Relaxed structures from a DFT study of these cases:
- an O vacancy near the interface of amorphous Al2O3 on bixbyite In2O3(001)
- an O vacancy with added F near the interface of amorphous Al2O3 on bixbyite In2O3(001)

They can include metastable forms and reference structures, such as a clean host or a free molecule. Learned potentials proposed many of the starting structures, and made any amorphous part.

A periodic cell (Al44FIn48O138, charge +1), relaxed in HSE06:
231
Lattice="10.1571 0 0 0 10.1571 0 0 0 26.5713" pbc="T T T"
O 6.427 3.994 0.178
O 1.947 4.497 0.257
O 3.866 9.498 0.361
In 2.677 7.777 0.92
In 0.074 4.98 1.03
In 0.201 9.85 1.043
In 7.872 2.7 1.088
In 7.593 7.774 1.116
In 5.292 0.589 1.229
In 2.705 2.796 1.241
In 5.328 5.443 1.244
O 9.308 1.254 2.096
O 1.185 6.426 2.127
O 6.308 9.112 2.124
O 4.182 4.064 2.268
O 3.989 6.803 2.325
O 8.744 4.151 2.434
O 9.061 8.686 2.449
O 1.704 9.168 2.388
O 6.775 6.36 2.5
O 3.67 1.349 2.557
O 6.504 1.744 2.618
O 1.396 3.622 2.713
In 7.822 0.141 3.311
In 2.637 5.25 3.319
In 0.471 7.78 3.6
In 5.505 7.788 3.629
In 4.942 2.687 3.742
In 9.96 2.691 3.651
In 2.661 0.117 3.944
In 7.782 5.239 3.994
O 9.056 6.87 4.747
O 1.322 1.652 4.797
O 6.457 3.697 4.824
O 3.997 8.713 4.761
O 6.769 9.223 4.846
O 8.736 1.296 4.871
O 1.704 6.385 4.853
O 3.703 4.108 4.97
O 9.184 4.078 5.187
O 6.304 6.476 5.197
O 1.245 9.108 5.198
O 4.123 1.306 5.253
In 2.69 2.572 6.11
In 0.046 5.717 6.148
In 0.126 0.482 6.21
In 7.797 2.716 6.233
In 5.262 4.952 6.186
In 2.662 7.769 6.198
In 7.72 7.818 6.187
In 5.226 9.958 6.214
O 1.711 4.257 6.916
O 6.325 1.371 7.201
O 4.078 6.363 7.246
O 9.169 9.114 7.167
O 0.397 4.103 7.514
O 8.643 6.417 7.542
O 3.629 9.175 7.543
O 1.713 1.335 7.593
O 6.728 4.12 7.568
O 1.282 6.855 7.621
O 6.384 8.758 7.626
O 9.074 1.666 7.664
F 4.051 3.559 7.742
In 7.741 0.134 8.418
In 2.587 5.398 8.534
In 4.872 7.794 8.777
In 9.917 7.796 8.772
In 0.407 2.549 8.922
In 5.685 2.641 8.853
In 2.69 0.155 9.107
In 7.774 5.244 9.097
O 4.048 1.74 9.909
O 9.082 3.632 9.945
O 1.728 4.1 9.949
O 6.412 6.816 9.852
O 1.333 8.75 9.892
O 8.726 9.195 9.946
O 6.83 1.241 9.993
O 3.639 6.42 10.001
O 6.379 4.061 10.314
O 9.196 6.41 10.315
O 4.091 9.165 10.32
O 1.294 1.316 10.406
In 0.14 4.871 11.321
In 5.267 5.608 11.315
In 2.691 7.847 11.346
In 7.73 7.779 11.304
In 0.124 9.963 11.345
In 5.195 0.52 11.366
In 2.72 2.691 11.354
In 7.78 2.713 11.359
O 4.15 4.043 12.175
O 6.299 9.128 12.243
O 1.24 6.426 12.348
O 9.185 1.353 12.396
O 6.813 6.356 12.616
O 6.413 1.803 12.663
O 1.36 3.644 12.725
O 8.765 4.121 12.673
O 4.038 6.874 12.697
O 9.104 8.743 12.651
O 1.686 9.186 12.684
O 3.631 1.302 12.84
In 2.737 5.271 13.392
In 7.683 0.115 13.457
In 0.404 7.723 13.829
In 4.918 2.72 13.899
In 10.008 2.727 13.938
In 5.522 7.736 13.959
In 7.874 5.302 14.183
In 2.567 0.059 14.309
O 3.793 4.224 14.811
O 8.917 6.976 14.877
O 6.992 8.942 14.892
O 4.174 9.047 14.991
O 1.063 1.405 15.082
O 6.714 3.563 15.103
O 8.681 1.116 15.21
O 5.809 1.233 15.222
O 2.135 6.28 15.249
O 9.343 4.149 15.348
O 6.105 6.126 15.256
O 1.107 8.9 15.444
Al 7.259 1.995 15.805
Al 8.011 8.064 15.968
Al 4.785 0.127 16.102
Al 10.145 0.165 16.105
O 3.343 1.153 16.244
Al 6.037 4.733 16.28
Al 3.052 4.914 16.292
O 1.597 3.857 16.424
Al 1.923 2.082 16.736
Al 0.052 4.759 16.738
Al 1.675 7.278 16.688
O 9.146 9.053 16.933
O 4.628 4.087 17.119
O 0.111 6.491 17.201
O 7.47 4.869 17.408
O 7.067 7.592 17.368
O 0.646 1.065 17.536
O 7.308 2.055 17.569
O 2.854 6.11 17.641
O 5.575 9.889 17.597
O 1.469 8.485 18.032
O 9.768 3.926 18.33
Al 8.004 3.463 18.431
Al 7.599 6.315 18.417
Al 9.871 8.132 18.373
O 2.46 2.768 18.47
Al 4.177 3.2 18.568
Al 5.862 8.29 18.59
Al 6.513 0.81 18.728
O 4.149 7.984 18.983
Al 0.768 0.698 19.278
O 5.016 1.812 19.384
Al 1.105 3.579 19.361
Al 3.37 6.217 19.4
O 6.219 6.593 19.414
Al 2.607 8.706 19.358
O 8.91 6.949 19.457
O 6.827 9.407 19.603
O 9.75 9.533 19.613
O 6.938 3.906 19.733
O 4.298 4.567 19.658
O 2.467 0.258 19.767
O 7.724 1.447 20.05
O 0.309 2.185 20.172
O 1.895 4.867 20.262
O 2.122 7.317 20.31
Al 5.948 5.311 20.604
Al 8.246 9.831 20.66
Al 3.934 1.018 20.776
Al 6.49 2.567 20.924
O 4.29 6.256 21.221
Al 8.571 6.781 21.259
Al 3.69 4.248 21.418
O 3.103 2.481 21.509
Al 9.26 2.262 21.558
Al 1.672 6.16 21.642
O 5.532 1.229 21.738
O 7.314 5.676 21.743
O 5.45 3.947 21.794
O 7.903 8.371 21.797
O 3.744 9.499 21.782
O 9.181 0.534 22.017
O 10.061 6.117 22.001
O 7.758 2.943 22.117
Al 3.989 7.719 22.19
O 0.147 3.386 22.501
O 2.497 4.673 22.701
Al 1.828 2.858 22.805
O 1.503 0.976 22.947
O 2.409 7.347 22.87
Al 6.943 4.243 23.083
Al 2.946 0.003 23.208
Al 6.94 8.311 23.329
Al 0.018 0.083 23.397
Al 9.968 4.955 23.394
Al 5.73 1.202 23.479
O 5.224 7.737 23.484
O 0.125 8.58 23.954
O 6.899 10.034 23.974
O 4.115 0.928 24.136
O 6.164 2.739 24.177
O 8.44 4.697 24.164
O 6.128 5.392 24.182
O 7.952 7.413 24.433
Al 1.765 7.711 24.537
O 1.661 3.148 24.591
O 0.866 5.873 24.564
O 2.5 9.362 24.663
O 9.5 1.057 24.781
Al 4.834 6.371 24.886
Al 2.323 4.855 25.137
Al 7.504 5.84 25.228
O 4.105 4.606 25.307
Al 7.929 0.362 25.36
Al 9.458 7.798 25.386
O 3.145 6.835 25.466
Al 0.474 2.258 25.566
Al 5.259 3.285 25.574
Al 3.226 0.486 25.751
O 6.029 6.738 26.289
O 0.877 8.09 26.329
O 8.616 9.165 26.305
O 4.211 2.023 26.442
O 1.587 1.183 26.539
O 6.955 1.166 26.522
O 9.588 3.229 26.546
O 8.792 6.363 26.529

A periodic cell (Al44FIn48O138, charge +1), relaxed in HSE06:
231
Lattice="10.1571 0 0 0 10.1571 0 0 0 26.5713" pbc="T T T"
O 1.571 1.106 0.011
O 9.573 3.184 -0.002
O 6.486 3.967 0.206
O 1.938 4.5 0.2
O 3.858 9.452 0.365
In 2.66 7.732 0.896
In 0.079 4.953 0.998
In 7.876 2.662 1.128
In 7.588 7.727 1.134
In 0.194 9.796 1.062
In 2.696 2.798 1.204
In 5.301 5.417 1.186
In 5.277 0.545 1.255
O 9.307 1.206 2.104
O 1.169 6.4 2.127
O 6.309 9.08 2.141
O 4.169 4.048 2.236
O 3.982 6.781 2.303
O 1.697 9.115 2.393
O 8.767 4.124 2.473
O 6.758 6.31 2.503
O 9.058 8.631 2.469
O 3.675 1.333 2.599
O 6.511 1.713 2.626
O 1.396 3.598 2.689
In 7.824 0.096 3.329
In 2.628 5.25 3.287
In 9.967 2.655 3.639
In 0.463 7.729 3.626
In 5.51 7.741 3.64
In 4.962 2.742 3.69
In 2.636 0.087 3.924
In 7.797 5.214 4.021
O 4.012 8.742 4.747
O 1.375 1.651 4.792
O 6.456 3.696 4.814
O 9.091 6.788 4.797
O 8.769 1.256 4.861
O 3.633 4.155 4.94
O 1.714 6.347 4.878
O 6.818 9.139 4.858
O 4.394 1.296 5.211
O 6.305 6.436 5.22
O 1.245 9.098 5.187
O 9.225 4.009 5.261
In 0.14 0.466 6.232
In 7.779 2.671 6.217
In 2.395 2.851 6.152
In 5.211 4.92 6.201
In 0.116 5.613 6.216
In 7.76 7.743 6.219
In 2.673 7.776 6.194
In 5.319 9.855 6.268
O 4.212 1.99 6.477
O 6.486 1.25 7.205
O 4.048 6.393 7.213
O 9.186 9.092 7.189
O 1.245 4.137 7.281
O 6.677 4.076 7.548
O 3.66 9.179 7.53
O 1.633 1.305 7.591
O 9.126 1.749 7.642
O 8.704 6.32 7.565
O 1.287 6.883 7.625
O 6.437 8.668 7.665
F 3.973 3.861 8.046
In 7.811 0.143 8.439
In 2.545 5.413 8.545
In 5.641 2.608 8.778
In 0.469 2.698 8.821
In 4.857 7.785 8.786
In 9.932 7.795 8.803
In 2.687 0.196 9.069
In 7.733 5.234 9.106
O 4.037 1.756 9.896
O 9.094 3.681 9.888
O 6.403 6.811 9.867
O 1.339 8.784 9.891
O 6.825 1.261 9.973
O 1.673 4.164 10.01
O 3.619 6.444 10.005
O 8.742 9.208 9.963
O 6.362 4.05 10.302
O 9.18 6.437 10.334
O 4.086 9.192 10.306
O 1.28 1.384 10.37
In 5.193 0.547 11.343
In 7.785 2.731 11.314
In 0.124 4.909 11.349
In 5.259 5.612 11.31
In 7.726 7.796 11.314
In 2.693 7.883 11.344
In 0.138 10.02 11.328
In 2.69 2.713 11.352
O 4.128 4.067 12.18
O 6.292 9.153 12.233
O 9.187 1.394 12.385
O 1.236 6.465 12.368
O 6.415 1.832 12.637
O 6.806 6.372 12.627
O 9.104 8.788 12.648
O 8.757 4.14 12.671
O 4.035 6.901 12.7
O 1.685 9.233 12.677
O 3.624 1.343 12.84
O 1.365 3.68 12.768
In 7.681 0.155 13.434
In 2.733 5.305 13.412
In 0.399 7.775 13.824
In 4.926 2.772 13.861
In 10 2.761 13.946
In 5.512 7.77 13.954
In 7.885 5.334 14.193
In 2.553 0.112 14.302
O 3.872 4.315 14.832
O 8.929 7.006 14.893
O 6.984 8.983 14.872
O 4.167 9.11 14.991
O 1.064 1.457 15.108
O 6.73 3.607 15.085
O 8.679 1.152 15.201
O 5.804 1.302 15.195
O 6.122 6.179 15.277
O 2.139 6.314 15.267
O 9.369 4.19 15.376
O 1.107 8.951 15.435
Al 7.263 2.038 15.797
Al 7.996 8.101 15.945
Al 4.773 0.212 16.075
Al 10.143 0.205 16.109
O 3.336 1.217 16.287
Al 6.01 4.751 16.257
Al 3.095 4.978 16.31
O 1.64 3.921 16.462
Al 1.718 7.333 16.693
Al 1.911 2.135 16.775
Al 0.081 4.798 16.772
O 9.132 9.082 16.917
O 4.634 4.107 17.164
O 0.172 6.527 17.249
O 7.462 4.898 17.389
O 7.045 7.65 17.354
O 5.631 9.998 17.535
O 0.619 1.112 17.554
O 7.33 2.11 17.561
O 3.023 6.241 17.618
O 1.439 8.563 18.002
Al 9.839 8.14 18.34
Al 8.012 3.518 18.434
O 9.786 3.983 18.385
Al 7.467 6.332 18.396
O 2.421 2.82 18.534
Al 5.868 8.439 18.487
Al 4.144 3.24 18.612
Al 6.523 0.884 18.719
O 4.183 8.217 18.949
Al 0.729 0.719 19.292
Al 3.779 6.421 19.32
O 5.96 6.52 19.251
Al 2.578 8.761 19.31
O 4.997 1.838 19.394
O 8.779 6.977 19.429
Al 1.09 3.593 19.482
O 6.826 9.443 19.572
O 9.728 9.528 19.622
O 6.904 3.934 19.718
O 4.205 4.596 19.721
O 2.423 0.283 19.79
O 7.696 1.47 20.045
O 2.197 7.265 20.141
O 0.264 2.184 20.212
O 1.816 4.729 20.628
Al 5.9 5.299 20.613
Al 8.218 9.874 20.659
Al 3.926 1.021 20.786
Al 6.485 2.583 20.927
O 4.372 6.359 21.205
Al 8.505 6.833 21.238
O 3.084 2.44 21.538
Al 3.618 4.228 21.499
Al 1.569 6.311 21.471
Al 9.295 2.29 21.64
O 5.537 1.232 21.747
O 7.26 5.727 21.697
O 5.434 3.947 21.795
O 7.85 8.414 21.792
O 3.731 9.5 21.789
O 9.15 0.552 22.041
O 10.006 6.182 21.954
O 7.772 2.99 22.103
Al 3.997 7.738 22.221
O 0.201 3.402 22.578
O 2.364 7.311 22.771
Al 1.881 2.813 22.915
O 1.472 0.944 22.956
Al 6.906 4.243 23.086
O 2.776 4.48 23.067
Al 2.927 0.002 23.208
Al 6.915 8.33 23.342
Al 10.149 0.06 23.407
Al 9.951 4.992 23.364
Al 5.706 1.203 23.491
O 5.206 7.762 23.525
O 0.116 8.551 23.942
O 6.876 10.04 23.993
O 4.089 0.923 24.146
O 8.419 4.724 24.125
O 6.148 2.742 24.185
O 6.105 5.403 24.167
O 7.944 7.421 24.42
O 0.884 5.844 24.507
Al 1.751 7.65 24.491
O 2.504 9.308 24.638
O 1.685 3.006 24.691
O 9.478 1.015 24.802
Al 4.84 6.375 24.91
Al 2.398 4.764 25.028
Al 7.495 5.848 25.212
Al 7.905 0.337 25.387
O 3.147 6.812 25.392
Al 9.448 7.788 25.388
O 4.19 4.616 25.542
Al 0.453 2.187 25.615
Al 5.3 3.237 25.642
Al 3.209 0.438 25.758
O 6.056 6.746 26.286
O 0.872 8.052 26.316
O 8.603 9.139 26.325
O 6.925 1.153 26.531
O 4.212 1.973 26.468
O 8.794 6.342 26.51

A periodic cell (Al44FIn48O138, net moment 1 μB), relaxed in HSE06:
231
Lattice="10.1571 0 0 0 10.1571 0 0 0 26.5713" pbc="T T T"
O 9.575 3.173 0
O 6.508 3.958 0.183
O 1.949 4.492 0.186
O 3.861 9.419 0.339
In 2.652 7.723 0.927
In 0.1 4.923 1.029
In 7.599 7.72 1.135
In 0.204 9.795 1.078
In 7.877 2.65 1.15
In 2.731 2.794 1.19
In 5.315 5.381 1.199
In 5.269 0.525 1.254
O 9.307 1.199 2.108
O 1.186 6.392 2.13
O 6.304 9.058 2.114
O 4.205 4.002 2.247
O 3.989 6.742 2.288
O 1.705 9.12 2.403
O 3.654 1.315 2.522
O 8.767 4.11 2.476
O 6.768 6.297 2.492
O 9.062 8.625 2.465
O 6.498 1.684 2.64
O 1.391 3.598 2.64
In 7.815 0.086 3.347
In 2.655 5.2 3.304
In 10.013 2.638 3.648
In 0.47 7.722 3.635
In 5.51 7.708 3.632
In 4.931 2.639 3.769
In 2.648 0.132 3.96
In 7.792 5.219 4.019
O 3.974 8.657 4.711
O 1.362 1.684 4.838
O 6.47 3.677 4.83
O 9.101 6.787 4.806
O 6.773 9.101 4.814
O 8.784 1.252 4.861
O 3.669 4.091 4.917
O 1.718 6.308 4.862
O 4.089 1.279 5.231
O 9.265 4.045 5.206
O 6.316 6.4 5.229
O 1.236 9.081 5.184
In 0.172 0.474 6.224
In 2.718 2.664 6.248
In 7.913 2.805 6.215
In 5.218 4.869 6.238
In 0.159 5.574 6.227
In 2.639 7.712 6.187
In 7.737 7.758 6.202
In 5.124 9.841 6.173
O 6.749 1.079 6.598
O 1.264 4.028 7.216
O 4.095 6.401 7.189
O 9.182 9.099 7.177
O 3.538 9.058 7.53
O 1.729 1.275 7.589
O 6.771 4.007 7.604
O 8.701 6.332 7.55
O 1.302 6.785 7.646
O 6.383 8.744 7.614
O 9.147 1.735 7.65
O 3.994 3.713 7.71
F 4.834 1.088 7.852
In 7.769 0.148 8.385
In 2.66 5.254 8.45
In 4.84 7.78 8.735
In 0.51 2.711 8.783
In 9.955 7.791 8.764
In 5.452 2.821 8.938
In 2.761 0.214 9.072
In 7.757 5.253 9.102
O 6.792 1.354 9.835
O 6.405 6.841 9.839
O 9.115 3.696 9.878
O 1.331 8.789 9.879
O 8.719 9.231 9.931
O 1.691 4.16 10.017
O 3.623 6.41 9.977
O 3.977 1.822 10.127
O 9.185 6.461 10.329
O 4.097 9.195 10.297
O 1.254 1.39 10.355
O 6.373 4.128 10.37
In 5.189 0.563 11.336
In 7.806 2.733 11.269
In 0.135 4.926 11.32
In 5.238 5.672 11.316
In 7.722 7.822 11.273
In 2.676 7.87 11.29
In 0.132 10.023 11.283
In 2.622 2.72 11.433
O 4.119 4.106 12.21
O 6.295 9.184 12.216
O 9.186 1.407 12.373
O 1.239 6.473 12.36
O 6.423 1.845 12.597
O 6.803 6.421 12.622
O 9.098 8.806 12.623
O 8.758 4.155 12.656
O 4.024 6.947 12.695
O 1.684 9.236 12.66
O 1.35 3.715 12.813
O 3.606 1.367 12.924
In 7.688 0.17 13.413
In 2.744 5.337 13.422
In 4.932 2.801 13.839
In 0.395 7.798 13.792
In 9.979 2.771 13.945
In 5.515 7.798 13.94
In 7.887 5.355 14.167
In 2.545 0.108 14.299
O 3.921 4.375 14.853
O 8.936 7.022 14.879
O 6.991 9.004 14.858
O 4.164 9.113 15.005
O 1.054 1.463 15.112
O 6.726 3.619 15.063
O 8.673 1.167 15.192
O 5.796 1.318 15.183
O 6.144 6.207 15.267
O 2.13 6.321 15.269
O 9.356 4.201 15.376
O 1.101 8.954 15.431
Al 7.254 2.051 15.784
Al 7.99 8.106 15.929
Al 4.766 0.232 16.069
Al 10.136 0.214 16.103
Al 5.981 4.763 16.22
O 3.331 1.225 16.309
Al 3.091 4.992 16.316
O 1.639 3.929 16.453
Al 1.707 7.349 16.682
Al 1.901 2.14 16.771
Al 0.079 4.808 16.762
O 9.124 9.089 16.907
O 4.633 4.114 17.171
O 0.165 6.536 17.243
O 7.039 7.663 17.345
O 7.441 4.906 17.37
O 7.326 2.117 17.55
O 5.634 10.009 17.522
O 0.607 1.118 17.552
O 3.02 6.255 17.616
O 1.428 8.571 17.998
Al 9.827 8.143 18.331
Al 8 3.532 18.412
O 9.776 3.991 18.373
Al 7.449 6.336 18.379
O 2.41 2.827 18.529
Al 5.86 8.451 18.472
Al 4.135 3.24 18.608
Al 6.521 0.889 18.711
O 4.177 8.231 18.939
O 5.94 6.518 19.232
Al 0.72 0.718 19.287
Al 3.785 6.429 19.314
Al 2.57 8.762 19.307
O 4.99 1.837 19.387
O 8.763 6.979 19.415
Al 1.078 3.596 19.474
O 6.818 9.444 19.565
O 9.717 9.527 19.616
O 6.896 3.934 19.704
O 4.196 4.595 19.719
O 2.413 0.284 19.785
O 7.689 1.466 20.036
O 2.194 7.263 20.13
O 0.254 2.186 20.201
O 1.806 4.729 20.616
Al 5.894 5.299 20.605
Al 8.209 9.874 20.656
Al 3.926 1.016 20.781
Al 6.484 2.583 20.918
O 4.376 6.366 21.195
Al 8.501 6.833 21.228
O 3.082 2.435 21.528
Al 3.615 4.22 21.491
Al 1.567 6.309 21.464
Al 9.296 2.289 21.636
O 5.54 1.228 21.737
O 7.257 5.727 21.677
O 5.432 3.944 21.785
O 7.847 8.412 21.786
O 3.728 9.496 21.773
O 10.002 6.18 21.941
O 9.147 0.551 22.032
O 7.773 2.992 22.087
Al 3.998 7.735 22.224
O 0.201 3.402 22.564
O 2.359 7.312 22.757
O 1.468 0.941 22.944
Al 1.88 2.813 22.912
O 2.773 4.48 23.049
Al 6.906 4.233 23.084
Al 2.921 10.153 23.194
Al 6.918 8.322 23.346
Al 10.145 0.058 23.406
Al 9.949 4.99 23.358
Al 5.708 1.191 23.484
O 5.21 7.761 23.519
O 0.112 8.55 23.936
O 6.882 10.035 23.991
O 4.088 0.912 24.123
O 8.418 4.715 24.115
O 6.111 5.402 24.15
O 6.155 2.733 24.167
O 7.948 7.409 24.417
O 0.88 5.843 24.489
Al 1.751 7.64 24.49
O 2.511 9.292 24.617
O 1.679 3.011 24.679
O 9.475 1.021 24.789
Al 4.844 6.349 24.915
Al 2.407 4.776 25.026
Al 7.495 5.834 25.22
Al 7.911 0.336 25.391
O 3.143 6.77 25.359
Al 9.454 7.778 25.39
O 4.202 4.589 25.525
Al 0.458 2.184 25.616
Al 5.315 3.214 25.637
Al 3.211 0.418 25.749
O 6.057 6.718 26.282
O 0.888 8.037 26.301
O 8.616 9.136 26.318
O 4.224 1.949 26.434
O 6.926 1.153 26.529
O 8.8 6.335 26.507
O 1.574 1.088 26.556

A periodic cell (Al44FIn48O138, charge -1), relaxed in HSE06:
231
Lattice="10.1571 0 0 0 10.1571 0 0 0 26.5713" pbc="T T T"
O 6.497 3.972 0.179
O 1.939 4.476 0.174
O 3.87 9.422 0.332
In 2.658 7.726 0.943
In 0.106 4.917 1.053
In 0.212 9.802 1.087
In 7.879 2.658 1.152
In 2.727 2.794 1.195
In 5.343 5.405 1.241
In 7.614 7.724 1.156
In 5.273 0.529 1.255
O 9.315 1.209 2.09
O 1.2 6.397 2.127
O 6.315 9.067 2.122
O 4.2 4.013 2.226
O 4.003 6.758 2.308
O 1.721 9.125 2.398
O 3.653 1.319 2.504
O 8.769 4.116 2.477
O 6.787 6.314 2.513
O 9.078 8.631 2.468
O 6.502 1.695 2.624
O 1.384 3.613 2.636
In 7.828 0.1 3.346
In 2.665 5.203 3.324
In 0.484 7.724 3.649
In 10.025 2.647 3.678
In 5.526 7.749 3.678
In 4.928 2.659 3.752
In 2.678 0.13 3.974
In 7.806 5.212 4.048
O 4.005 8.701 4.744
O 8.807 1.254 4.834
O 1.397 1.686 4.834
O 6.466 3.676 4.801
O 9.113 6.784 4.807
O 6.792 9.162 4.844
O 3.673 4.093 4.91
O 1.723 6.311 4.865
O 4.125 1.298 5.19
O 9.241 4.021 5.236
O 6.333 6.42 5.225
O 1.25 9.082 5.175
In 0.179 0.479 6.216
In 7.84 2.701 6.206
In 5.238 4.878 6.234
In 0.162 5.552 6.24
In 2.668 7.717 6.186
In 7.748 7.774 6.209
In 2.762 2.627 6.29
In 5.199 9.986 6.269
O 6.554 1.312 7.043
O 1.296 4.02 7.217
O 4.108 6.393 7.178
O 9.197 9.1 7.162
O 1.667 1.251 7.587
O 9.17 1.74 7.639
O 6.807 4.094 7.557
O 8.724 6.353 7.553
O 1.32 6.773 7.643
O 6.394 8.747 7.62
O 3.549 9.013 7.55
O 4.04 3.727 7.693
F 4.259 1.165 7.813
In 7.788 0.179 8.363
In 2.692 5.239 8.439
In 5.553 2.658 8.744
In 4.848 7.77 8.725
In 9.967 7.788 8.749
In 0.515 2.705 8.772
In 2.751 0.208 9.072
In 7.761 5.241 9.084
O 6.415 6.836 9.831
O 6.804 1.301 9.904
O 9.131 3.688 9.882
O 1.334 8.774 9.889
O 8.734 9.231 9.915
O 1.709 4.157 10.018
O 3.639 6.395 9.979
O 4.051 1.854 10.16
O 6.372 4.083 10.309
O 9.195 6.454 10.327
O 4.103 9.195 10.305
O 1.285 1.387 10.361
In 7.73 7.819 11.247
In 5.216 0.568 11.326
In 7.79 2.739 11.256
In 0.153 4.922 11.307
In 5.263 5.629 11.277
In 2.696 7.864 11.282
In 0.14 10.023 11.267
In 2.663 2.729 11.414
O 6.305 9.174 12.219
O 4.144 4.111 12.251
O 9.205 1.405 12.37
O 1.255 6.465 12.364
O 6.451 1.838 12.633
O 6.816 6.404 12.6
O 9.104 8.803 12.612
O 8.779 4.149 12.651
O 4.04 6.942 12.687
O 1.689 9.23 12.665
O 1.389 3.715 12.824
O 3.608 1.379 12.954
In 7.708 0.167 13.401
In 2.776 5.346 13.43
In 4.95 2.797 13.835
In 0.398 7.797 13.773
In 9.999 2.766 13.922
In 5.533 7.804 13.907
In 7.903 5.351 14.151
In 2.552 0.102 14.292
O 4.032 4.457 14.893
O 8.948 7.018 14.872
O 6.995 9.013 14.853
O 6.736 3.62 15.046
O 4.171 9.108 15.005
O 1.054 1.447 15.113
O 8.675 1.16 15.197
O 5.787 1.333 15.211
O 6.196 6.243 15.261
O 2.128 6.301 15.277
O 9.366 4.187 15.367
O 1.109 8.932 15.44
Al 7.26 2.054 15.78
Al 7.972 8.084 15.916
Al 4.764 0.228 16.072
Al 10.127 0.202 16.098
Al 5.912 4.766 16.146
O 3.327 1.213 16.326
Al 3.093 4.999 16.331
O 1.654 3.918 16.441
Al 0.088 4.803 16.744
Al 1.696 7.36 16.668
Al 1.895 2.124 16.768
O 9.117 9.069 16.898
O 4.625 4.107 17.191
O 0.166 6.527 17.239
O 7.4 4.904 17.345
O 7.026 7.672 17.351
O 0.598 1.104 17.55
O 5.626 10.009 17.531
O 7.329 2.108 17.551
O 3.021 6.264 17.621
O 1.415 8.56 18.011
Al 9.812 8.127 18.324
Al 7.977 3.55 18.382
O 9.763 3.986 18.35
Al 7.419 6.326 18.361
O 2.396 2.814 18.528
Al 5.848 8.455 18.475
Al 4.122 3.23 18.611
Al 6.521 0.888 18.712
O 4.168 8.236 18.951
O 5.918 6.511 19.231
Al 0.708 0.704 19.282
Al 3.786 6.428 19.317
Al 2.555 8.75 19.319
O 4.985 1.833 19.395
O 8.742 6.961 19.404
Al 1.056 3.587 19.457
O 6.806 9.441 19.572
O 9.702 9.514 19.614
O 6.892 3.928 19.701
O 4.185 4.588 19.722
O 2.399 0.275 19.791
O 7.682 1.456 20.051
O 2.195 7.251 20.148
O 0.237 2.175 20.189
O 1.785 4.719 20.589
Al 5.887 5.292 20.605
Al 8.2 9.862 20.66
Al 3.919 1.006 20.784
Al 6.47 2.578 20.917
O 4.373 6.362 21.199
Al 8.498 6.821 21.221
O 3.075 2.429 21.527
Al 3.604 4.211 21.477
Al 1.576 6.28 21.484
Al 9.271 2.279 21.618
O 5.53 1.224 21.742
O 7.254 5.716 21.674
O 5.42 3.939 21.784
O 7.843 8.399 21.786
O 3.72 9.494 21.775
O 9.999 6.172 21.94
O 9.14 0.542 22.032
O 7.756 2.985 22.089
Al 3.992 7.732 22.228
O 0.175 3.395 22.547
O 2.356 7.314 22.768
O 1.461 0.938 22.935
Al 1.854 2.813 22.889
O 2.721 4.505 23.003
Al 6.899 4.229 23.09
Al 2.915 10.153 23.196
Al 10.14 0.058 23.407
Al 9.94 4.984 23.357
Al 6.915 8.316 23.35
Al 5.707 1.19 23.488
O 5.206 7.763 23.518
O 0.105 8.551 23.939
O 6.883 10.034 23.99
O 4.086 0.91 24.121
O 8.411 4.712 24.118
O 6.111 5.409 24.147
O 6.149 2.735 24.168
O 7.944 7.407 24.421
O 0.871 5.841 24.489
Al 1.747 7.646 24.503
O 2.503 9.3 24.621
O 1.665 3.017 24.654
O 9.473 1.025 24.787
Al 4.832 6.334 24.922
Al 2.387 4.774 25.021
Al 7.489 5.833 25.23
Al 7.911 0.336 25.394
O 3.137 6.775 25.37
Al 9.449 7.779 25.397
O 4.179 4.579 25.465
Al 0.455 2.193 25.614
Al 5.303 3.223 25.636
Al 3.212 0.424 25.752
O 6.046 6.712 26.285
O 0.888 8.037 26.299
O 8.614 9.139 26.32
O 4.221 1.955 26.427
O 1.576 1.097 26.546
O 6.923 1.163 26.519
O 8.796 6.338 26.512
O 9.568 3.186 26.56
